Relaxed crystal structures

In6Ga7SbP14 (R3), relaxed in r2SCANh:
{"group": "R3", "cell": {"a": 10.526, "c": 20.225}, "sites": [["Sb", "3a", 0, 0, -0.0026], ["In", "9b", 0.1472, 0.4273, 0.0007], ["In", "9b", 0.8527, 0.5736, 0.0026], ["Ga", "3a", 0, 0, 0.4993], ["Ga", "9b", 0.1426, 0.4265, 0.4956], ["Ga", "9b", 0.8551, 0.5697, 0.5051], ["P", "3a", 0, 0, 0.1486], ["P", "9b", 0.145, 0.4269, 0.128], ["P", "9b", 0.8573, 0.5748, 0.1292], ["P", "3a", 0, 0, 0.6182], ["P", "9b", 0.1419, 0.4297, 0.6121], ["P", "9b", 0.8591, 0.5797, 0.6217]]}

In6Ga7BiP14 (R3), relaxed in r2SCANh:
{"group": "R3", "cell": {"a": 10.593, "c": 20.117}, "sites": [["Bi", "3a", 0, 0, 0.0024], ["In", "9b", 0.1455, 0.4295, -0.0001], ["In", "9b", 0.8534, 0.5709, 0.002], ["Ga", "3a", 0, 0, 0.4992], ["Ga", "9b", 0.1419, 0.426, 0.4965], ["Ga", "9b", 0.8571, 0.5718, 0.5043], ["P", "3a", 0, 0, 0.1476], ["P", "9b", 0.1449, 0.4275, 0.1278], ["P", "9b", 0.8569, 0.5735, 0.1294], ["P", "3a", 0, 0, 0.6182], ["P", "9b", 0.1356, 0.4205, 0.613], ["P", "9b", 0.8604, 0.5772, 0.6213]]}

In13Ga14Sn2P27 (R3), relaxed in r2SCANh:
{"group": "R3", "cell": {"a": 10.643, "c": 39.582}, "sites": [["Sn", "3a", 0, 0, -0.0004], ["In", "9b", 0.1455, 0.43, 0.0015], ["In", "9b", 0.8509, 0.5684, -0.0003], ["In", "3a", 0, 0, 0.4965], ["In", "9b", 0.1413, 0.4283, 0.4999], ["In", "9b", 0.8588, 0.5729, 0.5004], ["Ga", "3a", 0, 0, 0.2497], ["Ga", "9b", 0.1343, 0.4144, 0.2502], ["Ga", "9b", 0.8581, 0.566, 0.249], ["Ga", "3a", 0, 0, 0.7501], ["Ga", "9b", 0.1397, 0.4257, 0.75], ["Ga", "9b", 0.8599, 0.5757, 0.7498], ["P", "3a", 0, 0, 0.0641], ["P", "9b", 0.1451, 0.4295, 0.0655], ["P", "9b", 0.8544, 0.5707, 0.0641], ["Sn", "3a", 0, 0, 0.5644], ["P", "9b", 0.1395, 0.433, 0.5647], ["P", "9b", 0.8581, 0.566, 0.5651], ["P", "3a", 0, 0, 0.3097], ["P", "9b", 0.1403, 0.4209, 0.31], ["P", "9b", 0.8575, 0.5699, 0.3096], ["P", "3a", 0, 0, 0.8096], ["P", "9b", 0.1442, 0.4308, 0.8094], ["P", "9b", 0.8592, 0.5753, 0.8085]]}

In14Ga13As2P27 (R3), relaxed in r2SCANh:
{"group": "R3", "cell": {"a": 10.674, "c": 39.299}, "sites": [["In", "3a", 0, 0, -0.001], ["In", "9b", 0.1415, 0.4268, -0.0012], ["In", "9b", 0.8567, 0.5712, 0.0004], ["In", "3a", 0, 0, 0.4997], ["In", "9b", 0.1432, 0.4286, 0.5003], ["In", "9b", 0.8592, 0.574, 0.5001], ["As", "3a", 0, 0, 0.2467], ["Ga", "9b", 0.1436, 0.4345, 0.2498], ["Ga", "9b", 0.8594, 0.5659, 0.2497], ["Ga", "3a", 0, 0, 0.7502], ["Ga", "9b", 0.1377, 0.4226, 0.7504], ["Ga", "9b", 0.857, 0.5705, 0.7495], ["As", "3a", 0, 0, 0.0651], ["P", "9b", 0.1434, 0.4306, 0.064], ["P", "9b", 0.8568, 0.57, 0.0651], ["P", "3a", 0, 0, 0.5644], ["P", "9b", 0.1399, 0.4312, 0.565], ["P", "9b", 0.8726, 0.5926, 0.5648], ["P", "3a", 0, 0, 0.3074], ["P", "9b", 0.1441, 0.4302, 0.3096], ["P", "9b", 0.8587, 0.5711, 0.3094], ["P", "3a", 0, 0, 0.8099], ["P", "9b", 0.1425, 0.4284, 0.8103], ["P", "9b", 0.856, 0.5714, 0.8092]]}

In14Ga13Sb2P27 (R3), relaxed in r2SCANh:
{"group": "R3", "cell": {"a": 10.736, "c": 39.389}, "sites": [["In", "3a", 0, 0, -0.0035], ["In", "9b", 0.1406, 0.4262, -0.0003], ["In", "9b", 0.8563, 0.5711, 0.0014], ["In", "3a", 0, 0, 0.5006], ["In", "9b", 0.1449, 0.4292, 0.5017], ["In", "9b", 0.8604, 0.5769, 0.5003], ["Sb", "3a", 0, 0, 0.2437], ["Ga", "9b", 0.1434, 0.4381, 0.2509], ["Ga", "9b", 0.8611, 0.5644, 0.2505], ["Ga", "3a", 0, 0, 0.7512], ["Ga", "9b", 0.1289, 0.4104, 0.7523], ["Ga", "9b", 0.8573, 0.5689, 0.7504], ["Sb", "3a", 0, 0, 0.0659], ["P", "9b", 0.1427, 0.4329, 0.065], ["P", "9b", 0.8566, 0.567, 0.0662], ["P", "3a", 0, 0, 0.5654], ["P", "9b", 0.1392, 0.4329, 0.5663], ["P", "9b", 0.8822, 0.6068, 0.5647], ["P", "3a", 0, 0, 0.3091], ["P", "9b", 0.1443, 0.4306, 0.3107], ["P", "9b", 0.861, 0.5737, 0.3098], ["P", "3a", 0, 0, 0.8111], ["P", "9b", 0.1413, 0.4258, 0.8121], ["P", "9b", 0.8542, 0.571, 0.8099]]}

In8Ga7SbP16 (R3m), relaxed in r2SCANh:
{"group": "R3m", "cell": {"a": 8.148, "c": 38.957}, "sites": [["In", "3a", 0, 0, 0.001], ["In", "9b", 0.4973, 0.5027, -0.0011], ["In", "3a", 0, 0, 0.501], ["In", "9b", 0.4963, 0.5037, 0.4997], ["Sb", "3a", 0, 0, 0.2382], ["Ga", "9b", 0.5008, 0.4992, 0.2515], ["Ga", "3a", 0, 0, 0.7473], ["Ga", "9b", 0.5002, 0.4998, 0.7507], ["P", "3a", 0, 0, 0.0663], ["P", "9b", 0.4978, 0.5022, 0.0645], ["P", "3a", 0, 0, 0.5665], ["P", "9b", 0.4808, 0.5192, 0.5649], ["P", "3a", 0, 0, 0.305], ["P", "9b", 0.5003, 0.4997, 0.3113], ["P", "3a", 0, 0, 0.8072], ["P", "9b", 0.4999, 0.5001, 0.8112]]}

In7Ga6SbP14 (R3), relaxed in r2SCANh:
{"group": "R3", "cell": {"a": 10.786, "c": 19.491}, "sites": [["In", "3a", 0, 0, 0], ["In", "9b", 0.1382, 0.423, 0.0005], ["In", "9b", 0.8588, 0.5728, -0.0039], ["Sb", "3a", 0, 0, 0.4827], ["Ga", "9b", 0.142, 0.4398, 0.4982], ["Ga", "9b", 0.8563, 0.5617, 0.5005], ["P", "3a", 0, 0, 0.1299], ["P", "9b", 0.1162, 0.3929, 0.1302], ["P", "9b", 0.8618, 0.5669, 0.1275], ["P", "3a", 0, 0, 0.6144], ["P", "9b", 0.1455, 0.431, 0.6181], ["P", "9b", 0.855, 0.5676, 0.6213]]}

In14Ga13SbP28 (R3), no spin, relaxed in r2SCANh:
{"group": "R3", "cell": {"a": 10.695, "c": 39.219}, "sites": [["In", "3a", 0, 0, -0.0035], ["In", "9b", 0.142, 0.4264, -0.0058], ["In", "9b", 0.8567, 0.5711, -0.0038], ["In", "3a", 0, 0, 0.4952], ["In", "9b", 0.142, 0.429, 0.4957], ["In", "9b", 0.862, 0.5772, 0.4956], ["Sb", "3a", 0, 0, 0.2375], ["Ga", "9b", 0.1434, 0.4379, 0.2457], ["Ga", "9b", 0.8593, 0.5608, 0.2458], ["Ga", "3a", 0, 0, 0.7459], ["Ga", "9b", 0.1426, 0.429, 0.746], ["Ga", "9b", 0.8555, 0.5711, 0.7448], ["P", "3a", 0, 0, 0.0612], ["P", "9b", 0.1438, 0.4285, 0.0595], ["P", "9b", 0.8568, 0.5714, 0.061], ["P", "3a", 0, 0, 0.5601], ["P", "9b", 0.1377, 0.433, 0.5606], ["P", "9b", 0.8843, 0.6073, 0.5602], ["P", "3a", 0, 0, 0.303], ["P", "9b", 0.1439, 0.4303, 0.3056], ["P", "9b", 0.8578, 0.5689, 0.3056], ["P", "3a", 0, 0, 0.8057], ["P", "9b", 0.144, 0.4305, 0.8061], ["P", "9b", 0.8539, 0.5716, 0.8045]]}

In16Ga15Ge2P31 (R3m), relaxed in r2SCANh:
{"group": "R3m", "cell": {"a": 8.052, "c": 78.732}, "sites": [["In", "3a", 0, 0, 0], ["In", "9b", 0.4999, 0.5001, 0.0008], ["In", "3a", 0, 0, 0.2505], ["In", "9b", 0.5011, 0.4989, 0.2502], ["In", "3a", 0, 0, 0.5007], ["In", "9b", 0.4995, 0.5005, 0.5004], ["In", "3a", 0, 0, 0.7502], ["In", "9b", 0.4991, 0.5009, 0.7504], ["Ge", "3a", 0, 0, 0.1249], ["Ga", "9b", 0.5015, 0.4985, 0.1257], ["Ga", "3a", 0, 0, 0.3761], ["Ga", "9b", 0.5001, 0.4999, 0.3752], ["Ga", "3a", 0, 0, 0.6248], ["Ga", "9b", 0.4996, 0.5004, 0.6253], ["Ga", "3a", 0, 0, 0.8749], ["Ga", "9b", 0.4999, 0.5001, 0.8754], ["P", "3a", 0, 0, 0.0327], ["P", "9b", 0.4985, 0.5015, 0.0333], ["P", "3a", 0, 0, 0.2828], ["P", "9b", 0.5009, 0.4991, 0.2824], ["P", "3a", 0, 0, 0.5329], ["P", "9b", 0.5008, 0.4992, 0.5326], ["P", "3a", 0, 0, 0.7828], ["P", "9b", 0.5014, 0.4986, 0.7831], ["P", "3a", 0, 0, 0.1547], ["P", "9b", 0.4996, 0.5004, 0.1553], ["P", "3a", 0, 0, 0.4061], ["P", "9b", 0.5002, 0.4998, 0.4053], ["Ge", "3a", 0, 0, 0.655], ["P", "9b", 0.5009, 0.4991, 0.6552], ["P", "3a", 0, 0, 0.9045], ["P", "9b", 0.4999, 0.5001, 0.9051]]}

In15Ga16Sn2P31 (R3m), no spin, relaxed in r2SCANh:
{"group": "R3m", "cell": {"a": 8.071, "c": 79.067}, "sites": [["In", "3a", 0, 0, 0], ["In", "9b", 0.4931, 0.5069, 0.0016], ["In", "3a", 0, 0, 0.2501], ["In", "9b", 0.5019, 0.4981, 0.2497], ["Sn", "3a", 0, 0, 0.5002], ["In", "9b", 0.5022, 0.4978, 0.5005], ["In", "3a", 0, 0, 0.7504], ["In", "9b", 0.4989, 0.5011, 0.7505], ["Ga", "3a", 0, 0, 0.125], ["Ga", "9b", 0.499, 0.501, 0.1247], ["Ga", "3a", 0, 0, 0.3769], ["Ga", "9b", 0.5003, 0.4997, 0.3754], ["Ga", "3a", 0, 0, 0.623], ["Ga", "9b", 0.5002, 0.4998, 0.625], ["Ga", "3a", 0, 0, 0.8747], ["Ga", "9b", 0.4982, 0.5018, 0.8751], ["P", "3a", 0, 0, 0.0327], ["P", "9b", 0.4973, 0.5027, 0.0338], ["P", "3a", 0, 0, 0.2823], ["P", "9b", 0.5019, 0.4981, 0.2817], ["P", "3a", 0, 0, 0.5323], ["P", "9b", 0.5001, 0.4999, 0.5324], ["P", "3a", 0, 0, 0.7832], ["P", "9b", 0.4995, 0.5005, 0.7829], ["P", "3a", 0, 0, 0.1548], ["P", "9b", 0.4999, 0.5001, 0.155], ["P", "3a", 0, 0, 0.4065], ["P", "9b", 0.5001, 0.4999, 0.4054], ["Sn", "3a", 0, 0, 0.6548], ["P", "9b", 0.5004, 0.4996, 0.655], ["P", "3a", 0, 0, 0.9039], ["P", "9b", 0.5004, 0.4996, 0.9047]]}

In12Ga11Ge2P23 (P3m1), relaxed in r2SCANh:
{"group": "P3m1", "cell": {"a": 8.037, "c": 19.754}, "sites": [["In", "1a", 0, 0, 0], ["In", "3d", 0.4992, 0.5008, -0.0005], ["In", "1b", "1/3", "2/3", 0.3299], ["In", "3d", 0.8342, 0.1658, 0.3324], ["In", "1c", "2/3", "1/3", 0.6674], ["In", "3d", 0.1683, 0.8317, 0.6674], ["Ge", "1a", 0, 0, 0.5022], ["Ga", "3d", 0.4977, 0.5023, 0.5003], ["Ga", "1b", "1/3", "2/3", 0.8324], ["Ga", "3d", 0.8333, 0.1667, 0.8334], ["Ga", "1c", "2/3", "1/3", 0.1656], ["Ga", "3d", 0.1671, 0.8329, 0.1655], ["P", "1a", 0, 0, 0.1288], ["P", "3d", 0.4996, 0.5004, 0.1278], ["P", "1b", "1/3", "2/3", 0.4608], ["P", "3d", 0.8352, 0.1648, 0.4637], ["P", "1c", "2/3", "1/3", 0.796], ["P", "3d", 0.1663, 0.8337, 0.7958], ["P", "1a", 0, 0, 0.6202], ["P", "3d", 0.5002, 0.4998, 0.6191], ["P", "1b", "1/3", "2/3", 0.9505], ["P", "3d", 0.8333, 0.1667, 0.9519], ["Ge", "1c", "2/3", "1/3", 0.2868], ["P", "3d", 0.1658, 0.8342, 0.285]]}

In12Ga11Si2P23 (P3m1), relaxed in r2SCANh:
{"group": "P3m1", "cell": {"a": 8.022, "c": 19.712}, "sites": [["In", "1a", 0, 0, 0], ["In", "3d", 0.4995, 0.5005, -0.0001], ["In", "1b", "1/3", "2/3", 0.3281], ["In", "3d", 0.8335, 0.1665, 0.3316], ["In", "1c", "2/3", "1/3", 0.6674], ["In", "3d", 0.1676, 0.8324, 0.6666], ["Si", "1a", 0, 0, 0.5023], ["Ga", "3d", 0.4967, 0.5033, 0.5001], ["Ga", "1b", "1/3", "2/3", 0.8319], ["Ga", "3d", 0.8333, 0.1667, 0.8332], ["Ga", "1c", "2/3", "1/3", 0.1687], ["Ga", "3d", 0.1671, 0.8329, 0.1654], ["P", "1a", 0, 0, 0.1287], ["P", "3d", 0.5002, 0.4998, 0.1283], ["P", "1b", "1/3", "2/3", 0.4597], ["P", "3d", 0.8401, 0.1599, 0.4639], ["P", "1c", "2/3", "1/3", 0.7958], ["P", "3d", 0.166, 0.834, 0.7951], ["P", "1a", 0, 0, 0.6165], ["P", "3d", 0.5003, 0.4997, 0.6188], ["P", "1b", "1/3", "2/3", 0.9503], ["P", "3d", 0.8333, 0.1667, 0.9517], ["Si", "1c", "2/3", "1/3", 0.2894], ["P", "3d", 0.1654, 0.8346, 0.2847]]}

In11Ga12Sn2P23 (P3m1), relaxed in HSE06:
{"group": "P3m1", "cell": {"a": 8.083, "c": 19.824}, "sites": [["Sn", "1a", 0, 0, 0.0055], ["In", "3d", 0.4985, 0.5015, 0.0004], ["In", "1b", "1/3", "2/3", 0.3318], ["In", "3d", 0.8332, 0.1668, 0.3337], ["In", "1c", "2/3", "1/3", 0.6605], ["In", "3d", 0.1669, 0.8331, 0.6659], ["Ga", "1a", 0, 0, 0.4996], ["Ga", "3d", 0.4984, 0.5016, 0.4982], ["Ga", "1b", "1/3", "2/3", 0.8312], ["Ga", "3d", 0.8409, 0.1591, 0.8323], ["Ga", "1c", "2/3", "1/3", 0.1674], ["Ga", "3d", 0.1689, 0.8311, 0.1674], ["P", "1a", 0, 0, 0.1326], ["P", "3d", 0.5001, 0.4999, 0.1294], ["P", "1b", "1/3", "2/3", 0.4593], ["P", "3d", 0.8334, 0.1666, 0.4621], ["Sn", "1c", "2/3", "1/3", 0.7979], ["P", "3d", 0.1658, 0.8342, 0.7958], ["P", "1a", 0, 0, 0.6189], ["P", "3d", 0.4984, 0.5016, 0.6164], ["P", "1b", "1/3", "2/3", 0.9516], ["P", "3d", 0.837, 0.163, 0.9547], ["P", "1c", "2/3", "1/3", 0.2861], ["P", "3d", 0.1661, 0.8339, 0.2858]]}

In11Ga12Ge2P23 (P3m1), relaxed in HSE06:
{"group": "P3m1", "cell": {"a": 8.027, "c": 19.696}, "sites": [["Ge", "1a", 0, 0, 0.0026], ["In", "3d", 0.4986, 0.5014, -0.0001], ["In", "1b", "1/3", "2/3", 0.3312], ["In", "3d", 0.8334, 0.1666, 0.3336], ["In", "1c", "2/3", "1/3", 0.6712], ["In", "3d", 0.1672, 0.8328, 0.6664], ["Ga", "1a", 0, 0, 0.5], ["Ga", "3d", 0.4995, 0.5005, 0.4997], ["Ga", "1b", "1/3", "2/3", 0.8303], ["Ga", "3d", 0.8364, 0.1636, 0.8328], ["Ga", "1c", "2/3", "1/3", 0.1668], ["Ga", "3d", 0.1677, 0.8323, 0.1648], ["P", "1a", 0, 0, 0.1235], ["P", "3d", 0.5003, 0.4997, 0.1288], ["P", "1b", "1/3", "2/3", 0.4606], ["P", "3d", 0.8334, 0.1666, 0.4623], ["Ge", "1c", "2/3", "1/3", 0.8042], ["P", "3d", 0.1657, 0.8343, 0.7962], ["P", "1a", 0, 0, 0.6192], ["P", "3d", 0.5011, 0.4989, 0.6188], ["P", "1b", "1/3", "2/3", 0.9507], ["P", "3d", 0.8439, 0.1561, 0.9564], ["P", "1c", "2/3", "1/3", 0.2858], ["P", "3d", 0.1654, 0.8346, 0.284]]}

In12Ga11Si2P23 (P3m1), relaxed in HSE06:
{"group": "P3m1", "cell": {"a": 8.039, "c": 19.757}, "sites": [["In", "1a", 0, 0, 0], ["In", "3d", 0.5008, 0.4992, -0.0032], ["In", "1b", "1/3", "2/3", 0.3298], ["In", "3d", 0.8354, 0.1646, 0.3314], ["In", "1c", "2/3", "1/3", 0.6685], ["In", "3d", 0.168, 0.832, 0.6666], ["Si", "1a", 0, 0, 0.5], ["Ga", "3d", 0.4954, 0.5046, 0.5007], ["Ga", "1b", "1/3", "2/3", 0.8296], ["Ga", "3d", 0.8314, 0.1686, 0.8307], ["Ga", "1c", "2/3", "1/3", 0.1654], ["Ga", "3d", 0.1669, 0.8331, 0.1636], ["P", "1a", 0, 0, 0.129], ["P", "3d", 0.5003, 0.4997, 0.1275], ["P", "1b", "1/3", "2/3", 0.4585], ["P", "3d", 0.8389, 0.1611, 0.4623], ["Si", "1c", "2/3", "1/3", 0.7962], ["P", "3d", 0.1648, 0.8352, 0.7949], ["P", "1a", 0, 0, 0.6138], ["P", "3d", 0.5007, 0.4993, 0.6176], ["P", "1b", "1/3", "2/3", 0.9501], ["P", "3d", 0.8352, 0.1648, 0.9514], ["P", "1c", "2/3", "1/3", 0.2873], ["P", "3d", 0.1668, 0.8332, 0.2837]]}

In12Ga11Si2P23 (Cm), relaxed in r2SCANh:
{"group": "Cm", "cell": {"a": 13.873, "b": 8.013, "c": 19.715, "beta": 89.99}, "sites": [["In", "2a", 0, 0, 0], ["In", "2a", 0.4999, 0, -0.0006], ["In", "4b", 0.2499, 0.25, -0.0001], ["In", "2a", 0.3341, 0, 0.3331], ["In", "2a", 0.835, 0, 0.3339], ["In", "4b", 0.5818, 0.2518, 0.333], ["In", "2a", 0.6677, 0, 0.6671], ["In", "2a", 0.1671, 0, 0.6682], ["In", "4b", 0.9159, 0.2499, 0.6653], ["Si", "2a", -0.0005, 0, 0.4996], ["Ga", "2a", 0.4963, 0, 0.5004], ["Ga", "4b", 0.2526, 0.2497, 0.5001], ["Ga", "2a", 0.3335, 0, 0.8319], ["Ga", "2a", 0.8333, 0, 0.8328], ["Ga", "4b", 0.5832, 0.2497, 0.8331], ["Ga", "2a", 0.6658, 0, 0.1673], ["Ga", "2a", 0.1666, 0, 0.1661], ["Ga", "4b", 0.9169, 0.2511, 0.1654], ["P", "2a", -0.0001, 0, 0.1289], ["P", "2a", 0.5002, 0, 0.1281], ["P", "4b", 0.2497, 0.2503, 0.1292], ["P", "2a", 0.3319, 0, 0.4627], ["Si", "2a", 0.8358, 0, 0.4632], ["P", "4b", 0.5819, 0.2584, 0.4643], ["P", "2a", 0.6665, 0, 0.7961], ["P", "2a", 0.1658, 0, 0.7965], ["P", "4b", 0.9171, 0.2489, 0.7947], ["P", "2a", 0.0017, 0, 0.615], ["P", "2a", 0.5008, 0, 0.6191], ["P", "4b", 0.2488, 0.2482, 0.6196], ["P", "2a", 0.3333, 0, 0.9512], ["P", "2a", 0.8334, 0, 0.9518], ["P", "4b", 0.5832, 0.2501, 0.9519], ["P", "2a", 0.6666, 0, 0.287], ["P", "2a", 0.167, 0, 0.2855], ["P", "4b", 0.9161, 0.2502, 0.2839]]}

In12Ga11Si2P23 (P1), relaxed in r2SCANh:
{"group": "P1", "cell": {"a": 7.987, "b": 8.035, "c": 19.588, "alpha": 89.63, "beta": 89.99, "gamma": 60.22}, "sites": [["In", "1a", 0, 0, 0], ["In", "1a", 0.0004, 0.505, 0.501], ["In", "1a", 0.1613, 0.6755, 0.6658], ["In", "1a", 0.162, 0.1754, 0.1669], ["In", "1a", 0.329, 0.8358, 0.3335], ["In", "1a", 0.3321, 0.3365, 0.8327], ["In", "1a", 0.4967, 0.4982, 0.5001], ["In", "1a", 0.5001, 0.9997, 0.0004], ["In", "1a", 0.6617, 0.1768, 0.1664], ["In", "1a", 0.6623, 0.678, 0.667], ["In", "1a", 0.8311, 0.337, 0.8338], ["In", "1a", 0.8347, 0.8363, 0.335], ["Ga", "1a", 0.1687, 0.1663, 0.6676], ["Ga", "1a", 0.1687, 0.6639, 0.1655], ["Ga", "1a", 0.3323, 0.3372, 0.3326], ["Ga", "1a", 0.3319, 0.8363, 0.8335], ["Ga", "1a", 0.4951, 0.015, 0.5009], ["Ga", "1a", 0.4949, 0.5104, 0], ["Ga", "1a", 0.6647, 0.1665, 0.665], ["Ga", "1a", 0.6673, 0.6636, 0.1676], ["Ga", "1a", 0.8314, 0.837, 0.8329], ["Ga", "1a", 0.8327, 0.3322, 0.3336], ["Ga", "1a", 0.9945, 0.5104, 0.0003], ["Si", "1a", 0.8266, 0.8548, 0.4653], ["Si", "1a", 0.9947, 0.0103, 0.5007], ["P", "1a", 0.0072, 0.4842, 0.6297], ["P", "1a", 0.0069, 0.9858, 0.1283], ["P", "1a", 0.1571, 0.6863, 0.7946], ["P", "1a", 0.1579, 0.1843, 0.2957], ["P", "1a", 0.1725, 0.1523, 0.7886], ["P", "1a", 0.1732, 0.6522, 0.2864], ["P", "1a", 0.3146, 0.8579, 0.4659], ["P", "1a", 0.3247, 0.3505, 0.9633], ["P", "1a", 0.3341, 0.3256, 0.4528], ["P", "1a", 0.3376, 0.8245, 0.9533], ["P", "1a", 0.4868, 0.0218, 0.6226], ["P", "1a", 0.4905, 0.5197, 0.1212], ["P", "1a", 0.507, 0.4882, 0.6284], ["P", "1a", 0.5075, 0.985, 0.1291], ["P", "1a", 0.6574, 0.1843, 0.2945], ["P", "1a", 0.6571, 0.6853, 0.7955], ["P", "1a", 0.6742, 0.652, 0.29], ["P", "1a", 0.6748, 0.1529, 0.7868], ["P", "1a", 0.8245, 0.3507, 0.9637], ["P", "1a", 0.8375, 0.8249, 0.953], ["P", "1a", 0.8445, 0.3164, 0.4562], ["P", "1a", 0.9897, 0.5193, 0.1221], ["P", "1a", 0.9915, 0.0218, 0.6188]]}
